Relaxed structures from a DFT study of an O vacancy holding one H in amorphous In-Ga-Zn oxide (In:Ga:Zn = 5:1:3)

They can include metastable forms and reference structures, such as a clean host or a free molecule. Learned potentials proposed many of the starting structures, and made any amorphous part.

A periodic cell (Ga8HIn40O95Zn24, charge -1), relaxed in r2SCAN:
168
Lattice="12.8931 0 0 0 12.8931 0 0 0 12.8931" pbc="T T T"
O 7.673 3.114 0.174
O 4.117 10.001 0.237
O 5.862 7.962 0.324
O 7.366 10.695 0.278
Zn 9.26 1.941 0.417
O 12.026 8.329 0.453
In 1.478 4.789 0.685
O 9.057 8.462 0.909
In 6.239 1.657 1.004
O 4.276 2.653 0.963
O 12.402 2.891 1.036
O 3.322 5.874 0.968
In 3.829 7.927 1.159
Zn 0.578 7.69 1.427
O 8.258 0.643 1.466
O 9.6 5.59 1.553
O 12.709 5.776 1.64
Zn 7.164 8.905 1.613
Zn 1.018 11.753 1.557
O 6.182 5.438 1.655
In 10.837 9.751 1.689
Zn 4.495 11.239 1.702
In 7.961 4.255 1.941
O 5.495 12.846 1.936
Zn 2.84 1.877 2.042
O 9.672 2.886 2.142
O 1.268 0.733 2.191
In 4.388 4.412 2.188
In 7.516 11.686 2.174
In 11.207 4.347 2.289
Ga 9.385 7.223 2.259
Ga 12.564 1.659 2.43
O 2.282 3.744 2.355
O 2.026 8.088 2.51
O 12.589 10.695 2.528
O 2.692 11.187 2.548
O 5.989 10.207 2.578
O 11.248 0.451 2.821
O 6.469 2.853 2.862
O 9.314 10.673 2.852
O 4.662 7.866 3.099
O 7.866 7.796 3.169
O 10.746 8.053 3.201
In 9.25 1.143 3.405
In 6.229 6.54 3.568
O 3.743 1.456 3.749
O 12.446 3.017 3.718
In 1.451 9.803 3.708
Zn 1.203 4.134 3.854
O 7.743 5.072 3.943
Zn 5.549 0.465 4.024
O 7.426 12.855 4.024
O 4.47 5.297 4.151
O 10.772 5.336 4.19
In 2.939 7.018 4.219
In 2.702 12.556 4.173
Zn 9.353 9.27 4.324
In 11.638 11.885 4.345
In 5.155 9.645 4.426
In 12.165 6.867 4.492
O 1.151 5.889 4.554
O 0.276 8.614 4.837
In 7.051 3.226 4.882
O 3.13 9.117 4.929
O 0.944 11.577 4.873
O 4.543 11.671 4.889
O 9.087 2.565 5.013
Zn 8.934 5.998 5.082
O 7.256 9.922 5.18
O 9.794 12.834 5.178
O 10.737 10.262 5.328
Zn 10.416 3.936 5.477
Zn 0.068 2.373 5.647
O 1.717 3.306 5.585
O 5.954 7.521 5.563
In 3.627 2.361 5.698
In 8.065 11.77 5.742
O 5.721 1.806 5.791
O 12.242 0.621 5.861
O 8.98 7.761 5.868
O 2.797 0.489 6.165
Ga 7.327 8.489 6.343
O 3.114 6.668 6.361
O 6.696 4.543 6.454
In 5.039 5.822 6.482
In 12.12 9.271 6.513
Zn 2.01 5.025 6.611
O 11.765 7.079 6.603
In 10.272 1.256 6.727
O 11.524 3.055 6.823
O 9.462 5.075 6.788
Zn 2.837 8.6 6.816
In 0.915 12.537 6.891
O 3.863 3.988 6.979
O 6.369 12.117 7.035
In 4.177 11.843 7.078
O 4.301 9.671 7.525
In 9.882 7.05 7.731
O 1.093 8.66 7.677
O 12.441 11.068 7.661
O 8.903 11.547 7.704
In 6.425 1.236 7.827
O 8.515 1.913 7.768
In 7.999 4.203 8.06
O 7.403 8.932 8.08
O 2.285 11.518 8.079
Zn 11.888 4.26 8.232
O 0.858 5.14 8.214
O 1.122 1.222 8.379
O 10.896 8.838 8.44
In 12.859 7.065 8.488
O 4.558 0.516 8.602
O 5.206 5.75 8.609
Ga 4.652 3.992 8.66
In 10.6 10.946 8.694
O 10.955 0.772 8.808
In 7.106 11.029 8.776
O 6.241 3.121 8.984
O 8.352 6.252 9.015
Zn 2.885 1.26 9.133
O 11.175 5.825 9.074
In 1.077 10.197 9.137
Ga 4.624 9.727 9.331
Ga 12.566 1.449 9.381
Zn 7.195 7.744 9.598
O 7.147 0.231 9.667
O 3.273 3.282 9.66
In 9.043 1.139 9.81
O 12.53 3.235 9.915
O 8.757 3.471 10.036
In 1.517 4.452 10.168
O 2.653 6.28 10.228
Zn 4.558 6.39 10.307
O 0.38 8.243 10.27
O 5.297 8.215 10.305
O 2.92 9.939 10.307
O 12.217 10.782 10.347
O 9.549 11.827 10.424
In 9.666 5.406 10.607
Zn 5.332 0.228 10.665
O 7.85 9.096 10.994
O 3.26 0.88 11.077
O 12.826 0.815 11.205
In 6.941 3.647 11.15
Ga 1.573 7.261 11.289
O 10.419 7.302 11.405
In 11.597 9.012 11.378
O 5.153 4.782 11.482
H 5.342 11.699 11.537
In 11.272 12.315 11.559
Zn 1.703 0.154 11.675
O 5.782 1.87 11.7
O 7.807 5.87 11.721
O 10.242 1.376 11.755
In 3.871 2.869 11.76
In 11.906 2.831 11.927
O 0.548 5.834 11.865
In 5.945 9.715 11.914
Zn 8.766 10.673 11.864
O 1.824 3.416 12.029
O 10.816 4.546 12.132
Zn 8.611 7.644 12.127
Ga 2.59 10.076 12.111
O 10.642 10.653 12.644
O 1.404 11.406 12.573
Zn 6.12 6.087 12.71
Zn 11.612 6.257 12.723
O 2.101 8.341 12.658

A periodic cell (Ga8HIn40O95Zn24, charge -1), relaxed in HSE06:
168
Lattice="12.8931 0 0 0 12.8931 0 0 0 12.8931" pbc="T T T"
O 7.67 3.112 0.192
O 4.123 9.999 0.234
O 5.852 7.948 0.339
O 7.364 10.686 0.283
Zn 9.245 1.92 0.431
O 12.041 8.363 0.469
In 1.445 4.788 0.662
O 9.073 8.459 0.914
In 6.25 1.663 1.035
O 4.308 2.686 0.998
O 12.354 2.899 0.995
O 3.263 5.922 0.95
In 3.821 7.955 1.162
Zn 0.585 7.674 1.427
O 8.271 0.613 1.476
O 9.578 5.567 1.586
O 12.682 5.771 1.592
Zn 7.166 8.898 1.625
Zn 1.024 11.76 1.568
O 6.168 5.38 1.669
In 10.843 9.761 1.693
Zn 4.495 11.249 1.698
O 5.501 12.855 1.943
In 7.964 4.217 1.984
O 1.243 0.767 2.088
Zn 2.841 1.889 2.057
O 9.688 2.871 2.149
In 4.304 4.489 2.135
In 7.518 11.674 2.178
O 2.254 3.756 2.321
In 11.198 4.349 2.295
Ga 9.384 7.218 2.251
Ga 12.547 1.67 2.389
O 2.026 8.128 2.504
O 12.584 10.709 2.538
O 5.983 10.212 2.579
O 2.695 11.208 2.572
O 9.299 10.636 2.842
O 11.245 0.471 2.856
O 6.626 2.734 2.914
O 7.847 7.75 3.145
O 4.661 7.865 3.095
O 10.744 8.042 3.198
In 9.229 1.144 3.417
In 6.208 6.519 3.56
O 12.464 3.025 3.682
In 1.438 9.816 3.712
O 3.72 1.442 3.763
Zn 1.214 4.15 3.851
Zn 5.574 0.484 4.026
O 7.713 5.059 3.965
O 7.443 12.818 4.028
O 4.435 5.302 4.104
O 10.781 5.342 4.191
In 2.935 7.034 4.209
In 2.735 12.532 4.214
Zn 9.407 9.268 4.329
In 5.148 9.656 4.415
In 11.648 11.918 4.365
O 1.143 5.928 4.471
In 12.164 6.878 4.497
O 0.268 8.627 4.836
In 7.072 3.213 4.919
O 3.131 9.116 4.92
O 0.952 11.597 4.871
O 4.55 11.665 4.917
O 9.103 2.562 5.026
Zn 8.928 6.019 5.052
O 7.214 9.925 5.192
O 9.787 12.84 5.208
O 10.771 10.283 5.321
Zn 10.404 3.96 5.492
Zn 0.052 2.392 5.613
O 1.719 3.32 5.581
O 5.969 7.472 5.56
In 3.621 2.351 5.702
O 5.713 1.807 5.796
O 8.983 7.78 5.848
In 8.06 11.76 5.753
O 12.252 0.631 5.876
O 2.8 0.492 6.186
O 3.116 6.652 6.34
Ga 7.32 8.481 6.324
O 6.665 4.511 6.48
In 5.037 5.818 6.491
In 12.127 9.274 6.513
O 11.768 7.075 6.592
In 10.273 1.283 6.722
Zn 2.039 5.004 6.653
O 11.527 3.076 6.818
O 9.416 5.09 6.772
Zn 2.831 8.594 6.81
In 0.911 12.538 6.9
O 3.863 3.973 6.98
O 6.371 12.134 7.036
In 4.179 11.837 7.097
O 4.288 9.667 7.535
In 9.88 7.039 7.699
O 1.081 8.65 7.679
O 12.428 11.067 7.67
O 8.882 11.494 7.708
In 6.421 1.231 7.838
O 8.509 1.913 7.767
O 2.272 11.483 8.039
In 7.984 4.211 8.069
O 7.386 8.921 8.056
O 0.871 5.158 8.244
Zn 11.922 4.251 8.254
O 1.129 1.178 8.419
O 10.892 8.824 8.392
In 12.834 7.07 8.489
O 4.56 0.5 8.615
O 5.194 5.738 8.604
Ga 4.658 3.98 8.658
In 10.582 10.905 8.681
O 10.947 0.819 8.803
In 7.074 11.019 8.761
O 6.236 3.108 8.989
O 11.161 5.825 9.048
O 8.358 6.265 8.999
In 1.075 10.189 9.125
Zn 2.899 1.265 9.168
Ga 4.625 9.731 9.334
Ga 12.568 1.444 9.393
Zn 7.205 7.77 9.592
O 7.161 0.236 9.668
O 3.286 3.284 9.669
In 9.042 1.13 9.789
O 12.558 3.228 9.934
O 8.733 3.494 10.028
In 1.543 4.458 10.186
O 2.674 6.274 10.249
Zn 4.576 6.387 10.309
O 0.382 8.233 10.263
O 5.294 8.228 10.32
O 2.917 9.957 10.298
O 12.224 10.759 10.345
O 9.568 11.811 10.402
In 9.648 5.437 10.582
Zn 5.346 0.22 10.675
O 7.853 9.1 11.002
O 3.254 0.896 11.112
O 12.796 0.81 11.215
In 6.947 3.623 11.165
Ga 1.587 7.266 11.28
O 10.452 7.324 11.392
In 11.637 9.023 11.412
O 5.186 4.774 11.492
H 5.336 11.659 11.532
In 11.265 12.303 11.531
Zn 1.684 0.187 11.715
O 10.208 1.366 11.738
O 5.788 1.861 11.727
O 7.825 5.903 11.711
In 3.898 2.868 11.778
O 0.558 5.837 11.843
In 11.824 2.83 11.902
In 5.958 9.691 11.929
Zn 8.77 10.673 11.868
O 1.882 3.446 12.034
O 10.794 4.565 12.078
Zn 8.646 7.661 12.123
Ga 2.6 10.088 12.101
O 2.107 8.355 12.639
O 10.65 10.669 12.646
O 1.431 11.415 12.582
Zn 6.169 6.074 12.735
Zn 11.623 6.248 12.686

A periodic cell (Ga8HIn40O95Zn24, charge +1), relaxed in r2SCAN:
168
Lattice="12.8931 0 0 0 12.8931 0 0 0 12.8931" pbc="T T T"
O 7.641 3.147 0.184
O 5.674 7.98 0.325
Zn 9.251 1.969 0.393
O 11.917 8.38 0.612
O 4.199 2.605 0.921
In 1.418 4.69 0.889
O 8.79 8.587 0.905
In 6.21 1.724 0.956
O 12.442 3.041 1.087
O 3.337 5.697 1.052
In 3.726 7.725 1.256
O 8.245 0.686 1.454
O 9.747 5.774 1.484
Zn 0.467 7.483 1.485
Zn 1.039 11.746 1.549
O 6.176 5.449 1.675
Zn 6.933 8.724 1.731
Zn 4.504 11.281 1.652
In 8.036 4.428 1.811
In 10.873 9.868 1.766
O 1.216 0.76 1.895
O 5.545 12.88 1.869
Zn 2.829 1.781 2.06
O 9.633 2.98 2.089
In 7.524 11.721 2.211
In 4.429 4.284 2.294
O 12.788 5.723 2.313
Ga 9.351 7.379 2.259
Ga 12.586 1.677 2.387
In 11.193 4.345 2.449
O 2.311 3.64 2.486
O 1.984 7.984 2.528
O 6.016 10.236 2.504
O 2.738 11.154 2.533
O 12.624 10.751 2.597
O 11.26 0.479 2.767
O 6.175 2.839 2.917
O 9.298 10.728 2.856
O 4.707 7.874 3.115
O 7.807 7.743 3.208
O 10.679 8.145 3.253
In 9.279 1.19 3.372
In 6.213 6.483 3.666
In 1.456 9.765 3.675
Zn 5.631 0.829 3.808
O 3.702 1.358 3.776
O 12.428 2.941 3.769
Zn 1.182 4.073 3.941
O 7.797 5.059 3.862
O 7.392 0.05 3.999
O 4.475 5.328 4.218
O 10.71 5.294 4.313
In 2.916 7.016 4.309
In 11.685 11.932 4.349
In 2.903 12.371 4.275
In 12.244 6.726 4.445
Zn 9.407 9.337 4.406
In 5.21 9.588 4.423
O 1.252 5.775 4.798
O 0.326 8.5 4.771
O 8.983 2.577 4.943
In 7.026 3.305 4.852
O 3.135 9.109 4.938
O 1.049 11.541 4.904
O 4.684 11.537 5.01
Zn 8.947 6.009 5.09
O 7.389 9.954 5.148
O 9.804 12.863 5.072
O 10.842 10.289 5.352
Zn 10.322 3.825 5.568
O 5.956 7.65 5.643
In 3.59 2.304 5.749
Zn 12.888 2.309 5.703
O 1.68 3.166 5.65
In 8.046 11.851 5.676
O 5.724 1.873 5.788
O 12.233 0.514 5.925
O 8.954 7.763 5.939
O 2.913 0.381 6.236
O 6.723 4.687 6.39
Ga 7.364 8.605 6.418
In 5.027 5.877 6.544
O 3.148 6.724 6.461
In 12.227 9.202 6.455
Zn 1.994 5.014 6.577
O 11.847 7.026 6.589
In 10.272 1.006 6.84
O 9.466 5.071 6.832
O 11.44 2.925 6.893
Zn 2.898 8.639 6.851
In 0.988 12.508 6.894
O 3.852 3.991 6.959
In 4.329 11.831 7.134
O 6.521 12.126 7.173
O 4.32 9.749 7.63
O 12.568 11.012 7.645
O 9.18 11.845 7.551
In 6.51 1.305 7.735
In 9.96 7.027 7.699
O 1.155 8.672 7.736
O 8.564 1.983 7.752
In 7.936 4.329 8.061
O 7.467 9.197 8.149
Zn 11.845 4.257 8.185
O 0.836 5.121 8.171
O 1.073 1.267 8.328
O 10.981 8.796 8.37
O 2.351 11.731 8.356
In 0.013 7.072 8.525
O 4.625 0.61 8.558
Ga 4.63 3.923 8.635
In 10.697 10.858 8.603
O 5.194 5.686 8.654
O 6.265 3.126 8.948
In 7.552 11.247 8.898
O 10.933 0.699 8.991
O 8.357 6.339 9.023
Zn 2.762 0.769 9.133
O 11.202 5.833 9.089
In 1.079 10.226 9.178
Ga 12.564 1.446 9.401
Ga 4.547 9.739 9.438
Zn 7.173 7.807 9.526
O 3.305 3.236 9.692
O 7.247 0.331 9.753
In 9.049 1.462 9.812
O 12.499 3.241 9.884
O 8.71 3.598 10.038
In 1.542 4.306 9.99
O 5.262 8.111 10.188
Zn 4.397 6.348 10.273
O 2.846 9.835 10.296
O 12.186 10.767 10.343
O 9.413 11.412 10.274
Zn 5.327 0.596 10.397
O 2.474 6.167 10.405
O 0.351 8.169 10.395
In 9.696 5.464 10.591
O 3.242 0.819 11.084
O 7.772 8.957 11.094
O 12.791 0.829 11.239
In 6.89 3.761 11.169
In 11.123 12.332 11.387
O 5.061 4.804 11.502
Ga 1.531 7.254 11.496
O 10.346 7.356 11.477
In 11.632 9.027 11.49
O 10.184 1.386 11.709
O 5.751 1.946 11.678
Zn 1.654 0.162 11.779
In 3.756 2.889 11.771
O 7.761 5.772 11.822
In 5.883 9.578 11.803
Zn 8.87 10.361 11.885
In 12.041 2.876 11.951
O 1.634 3.512 11.994
O 10.878 4.568 12.077
Ga 2.673 10.157 12.098
Zn 8.518 7.514 12.221
H 7.089 11.981 12.474
O 0.502 6.237 12.648
O 1.37 11.355 12.566
Zn 5.97 6.075 12.731
O 2.373 8.411 12.66
O 10.64 10.715 12.667
O 4.306 10.544 12.787
Zn 11.351 6.3 12.885
O 7.295 11.117 12.857

A periodic cell (Ga8HIn40O95Zn24, charge +1), relaxed in HSE06:
168
Lattice="12.8931 0 0 0 12.8931 0 0 0 12.8931" pbc="T T T"
O 7.624 3.156 0.212
O 5.659 7.988 0.316
Zn 9.224 1.962 0.404
O 11.929 8.42 0.625
O 4.21 2.612 0.913
In 1.428 4.693 0.872
O 8.776 8.605 0.891
In 6.198 1.744 0.97
O 12.402 3.067 1.033
O 3.325 5.716 1.074
In 3.714 7.738 1.248
O 8.243 0.7 1.494
O 9.773 5.797 1.492
Zn 0.458 7.476 1.493
O 1.204 0.803 1.594
Zn 1.057 11.729 1.572
O 6.182 5.422 1.663
Zn 6.915 8.738 1.723
Zn 4.511 11.287 1.659
In 8.076 4.47 1.788
In 10.891 9.902 1.77
O 5.553 0 1.864
Zn 2.836 1.763 2.063
O 9.644 3.002 2.08
Ga 9.352 7.416 2.237
In 7.522 11.734 2.236
Ga 12.599 1.678 2.286
In 4.421 4.291 2.274
O 12.794 5.714 2.321
O 2.316 3.628 2.456
In 11.208 4.342 2.467
O 1.981 7.996 2.533
O 6.021 10.251 2.533
O 12.63 10.772 2.627
O 2.742 11.17 2.571
O 11.294 0.497 2.779
O 9.312 10.76 2.83
O 6.099 2.819 2.952
O 4.709 7.881 3.096
O 7.789 7.721 3.171
O 10.661 8.178 3.24
In 9.292 1.201 3.376
In 6.204 6.479 3.631
O 12.481 2.908 3.704
In 1.447 9.758 3.693
Zn 5.634 0.876 3.788
O 3.651 1.298 3.787
O 7.782 5.059 3.837
Zn 1.216 4.058 3.933
O 7.388 0.053 4.012
O 4.47 5.353 4.185
O 10.728 5.273 4.327
In 2.917 7.014 4.293
In 2.954 12.302 4.347
Zn 9.432 9.381 4.395
In 5.216 9.552 4.428
In 11.7 11.955 4.366
In 12.263 6.694 4.465
In 6.997 3.319 4.838
O 1.27 5.761 4.791
O 0.301 8.488 4.758
O 8.938 2.601 4.89
O 3.125 9.088 4.929
O 1.073 11.533 4.927
O 9.814 0.005 5.082
Zn 8.943 6.006 5.061
O 7.463 9.971 5.142
O 4.701 11.461 5.083
O 10.876 10.309 5.347
Zn 12.86 2.3 5.648
O 1.674 3.138 5.644
Zn 10.264 3.805 5.597
O 5.964 7.685 5.627
In 8.059 11.875 5.681
O 5.706 1.882 5.794
In 3.571 2.269 5.762
O 12.255 0.495 5.95
O 8.955 7.745 5.938
O 2.943 0.348 6.276
O 6.7 4.705 6.361
O 3.156 6.718 6.44
Ga 7.391 8.623 6.402
In 12.228 9.19 6.448
In 5.021 5.89 6.522
Zn 1.999 4.998 6.577
O 11.857 7.008 6.584
O 9.414 5.067 6.825
Zn 2.892 8.628 6.849
In 10.306 0.968 6.883
O 11.437 2.917 6.874
O 3.845 3.979 6.931
In 1.003 12.49 6.92
In 4.354 11.805 7.184
O 6.55 12.138 7.184
O 9.223 11.838 7.546
In 6.514 1.305 7.724
O 8.577 1.955 7.733
In 9.964 7 7.668
O 1.141 8.654 7.741
O 4.304 9.734 7.66
O 12.572 10.992 7.654
In 7.878 4.377 8.058
O 7.473 9.231 8.129
Zn 11.882 4.229 8.191
O 0.85 5.125 8.192
O 10.977 8.771 8.322
O 1.09 1.199 8.383
O 2.353 11.686 8.366
In 12.889 7.062 8.525
O 4.641 0.567 8.599
Ga 4.625 3.912 8.601
O 5.195 5.67 8.62
In 10.703 10.809 8.601
O 6.261 3.116 8.897
In 7.591 11.265 8.891
O 10.938 0.728 9.026
O 8.349 6.362 9.009
O 11.186 5.815 9.061
Zn 2.761 0.651 9.225
In 1.069 10.202 9.181
Ga 12.591 1.429 9.444
Zn 7.173 7.856 9.511
Ga 4.519 9.719 9.464
O 3.326 3.266 9.697
O 7.291 0.335 9.751
In 9.044 1.508 9.789
O 12.533 3.231 9.899
O 8.666 3.625 10.019
In 1.565 4.311 10.01
Zn 4.398 6.33 10.246
O 5.258 8.098 10.185
O 2.818 9.816 10.313
O 12.177 10.746 10.34
O 9.422 11.363 10.258
Zn 5.382 0.595 10.403
O 2.473 6.174 10.42
O 0.326 8.145 10.396
In 9.674 5.496 10.56
O 7.759 8.966 11.102
O 3.181 0.841 11.155
In 6.895 3.774 11.196
O 12.742 0.841 11.286
In 11.1 12.329 11.355
O 5.087 4.811 11.496
Ga 1.524 7.26 11.499
O 10.36 7.371 11.473
In 11.646 9.037 11.52
O 10.137 1.389 11.697
O 5.767 1.952 11.679
In 3.768 2.878 11.761
O 7.782 5.773 11.837
In 5.872 9.59 11.791
In 11.943 2.872 11.925
Zn 8.86 10.367 11.911
Zn 1.604 0.294 12.024
O 1.692 3.544 12
O 10.838 4.58 12.022
Ga 2.66 10.171 12.107
Zn 8.527 7.53 12.208
H 7.079 11.984 12.505
O 1.376 11.364 12.586
Zn 5.98 6.089 12.732
O 0.493 6.243 12.657
O 2.357 8.416 12.665
O 10.644 10.736 12.663
O 4.295 10.512 12.814
Zn 11.347 6.285 12.861
O 7.289 11.124 12.881

A periodic cell (Ga8HIn40O95Zn24, charge +1), relaxed in r2SCAN:
168
Lattice="12.8931 0 0 0 12.8931 0 0 0 12.8931" pbc="T T T"
O 7.228 10.898 0.078
O 7.681 3.131 0.184
O 4.17 10.02 0.159
Zn 9.289 1.978 0.398
O 5.86 7.902 0.358
O 12.009 8.362 0.515
In 1.499 4.764 0.715
O 8.967 8.471 0.923
In 6.265 1.659 0.978
O 4.278 2.619 0.97
O 3.359 5.825 0.987
O 12.445 2.87 1.06
In 3.828 7.872 1.19
O 8.276 0.654 1.429
O 9.638 5.602 1.542
Zn 0.578 7.677 1.45
Zn 1.052 11.767 1.514
Zn 4.511 11.236 1.649
O 6.2 5.429 1.692
O 12.729 5.768 1.679
Zn 7.141 8.8 1.701
In 10.856 9.789 1.718
O 5.492 12.85 1.894
In 7.985 4.266 1.952
Zn 2.854 1.852 2.065
O 9.677 2.892 2.148
In 7.535 11.679 2.077
In 4.424 4.364 2.23
O 1.3 0.695 2.307
In 11.225 4.331 2.313
Ga 9.422 7.233 2.256
O 2.312 3.72 2.379
Ga 12.593 1.649 2.461
O 6.033 10.192 2.495
O 12.632 10.715 2.543
O 2.713 11.137 2.523
O 2.045 8.041 2.553
O 11.264 0.442 2.799
O 6.421 2.85 2.87
O 9.293 10.652 2.854
O 4.703 7.863 3.114
O 7.916 7.741 3.244
O 10.77 8.067 3.213
In 9.264 1.127 3.376
In 6.247 6.506 3.62
O 12.45 3.022 3.735
In 1.468 9.783 3.706
O 3.724 1.422 3.805
Zn 5.576 0.508 3.913
Zn 1.237 4.096 3.878
O 7.771 5.046 3.971
O 7.442 12.841 3.966
In 2.685 12.521 4.143
O 4.479 5.304 4.188
O 10.77 5.355 4.2
In 2.961 7.015 4.269
Zn 9.419 9.248 4.343
In 5.185 9.643 4.34
In 11.681 11.897 4.331
In 12.213 6.831 4.503
O 1.198 5.834 4.64
O 4.608 11.684 4.78
In 7.06 3.206 4.875
O 0.352 8.565 4.865
O 0.982 11.533 4.941
O 9.086 2.535 5.016
O 3.19 9.14 4.965
Zn 8.946 6.064 5.073
O 9.817 12.82 5.139
O 7.205 9.925 5.179
O 10.806 10.266 5.321
Zn 10.377 3.946 5.474
O 1.74 3.235 5.597
O 5.98 7.492 5.615
Zn 0.048 2.393 5.676
In 8.111 11.743 5.661
O 12.242 0.613 5.833
O 5.714 1.76 5.777
In 3.619 2.295 5.756
O 8.978 7.819 5.936
O 2.811 0.311 6.252
O 3.142 6.7 6.417
Ga 7.314 8.526 6.375
O 6.671 4.466 6.479
In 5.045 5.792 6.496
In 12.168 9.258 6.511
Zn 2.015 5.014 6.594
O 11.813 7.062 6.612
In 10.263 1.249 6.691
O 11.488 3.057 6.819
O 9.445 5.106 6.777
Zn 2.853 8.629 6.831
In 4.426 11.926 6.892
In 0.889 12.585 6.917
O 3.855 3.96 6.996
O 6.502 12.132 7.062
O 8.991 11.521 7.63
In 9.942 7.041 7.732
O 1.124 8.675 7.734
O 12.602 11.059 7.696
In 6.487 1.298 7.761
O 8.543 1.912 7.784
O 3.916 10.063 7.762
In 7.998 4.252 8.073
O 7.149 9.065 8.103
O 1.081 1.412 8.199
Zn 11.896 4.252 8.226
O 0.873 5.114 8.205
O 4.522 0.596 8.449
O 10.928 8.883 8.381
In 0.015 7.03 8.492
O 5.244 5.726 8.622
Ga 4.663 3.98 8.67
In 10.668 10.993 8.672
O 10.971 0.725 8.76
In 7.287 11.103 8.822
O 6.24 3.091 9.006
O 8.38 6.296 9.013
Zn 2.839 1.395 9.053
O 11.195 5.824 9.086
O 1.891 12.006 9.24
Ga 12.565 1.466 9.319
In 0.948 10.074 9.29
H 2.812 11.721 9.305
Ga 4.557 9.781 9.491
Zn 7.195 7.746 9.56
O 7.119 0.226 9.664
O 3.271 3.299 9.679
In 9.069 1.176 9.811
O 12.533 3.235 9.906
O 8.756 3.484 10.021
In 1.505 4.459 10.18
O 2.619 6.299 10.225
Zn 4.528 6.367 10.296
O 0.308 8.197 10.329
O 5.295 8.18 10.26
Zn 5.29 0.535 10.399
O 2.833 9.757 10.372
O 12.094 10.727 10.377
O 9.502 11.853 10.372
In 9.7 5.376 10.623
O 3.357 0.847 10.991
O 7.905 9.053 10.971
O 12.842 0.771 11.101
In 6.949 3.689 11.164
Ga 1.559 7.253 11.331
Zn 1.73 12.837 11.276
O 5.121 4.774 11.486
O 10.415 7.237 11.485
In 11.515 8.983 11.454
In 11.242 12.327 11.558
O 10.269 1.383 11.737
O 5.799 1.899 11.692
O 7.79 5.821 11.715
In 3.847 2.855 11.788
Zn 8.734 10.71 11.833
In 12.007 2.795 11.935
O 0.556 5.816 11.912
In 5.994 9.553 11.913
O 1.794 3.391 12.03
O 10.84 4.474 12.139
Zn 8.591 7.585 12.149
Ga 2.564 10.028 12.175
O 1.417 11.405 12.534
Zn 6.092 6.024 12.733
O 2.085 8.3 12.739
O 10.579 10.679 12.666
Zn 11.611 6.184 12.771
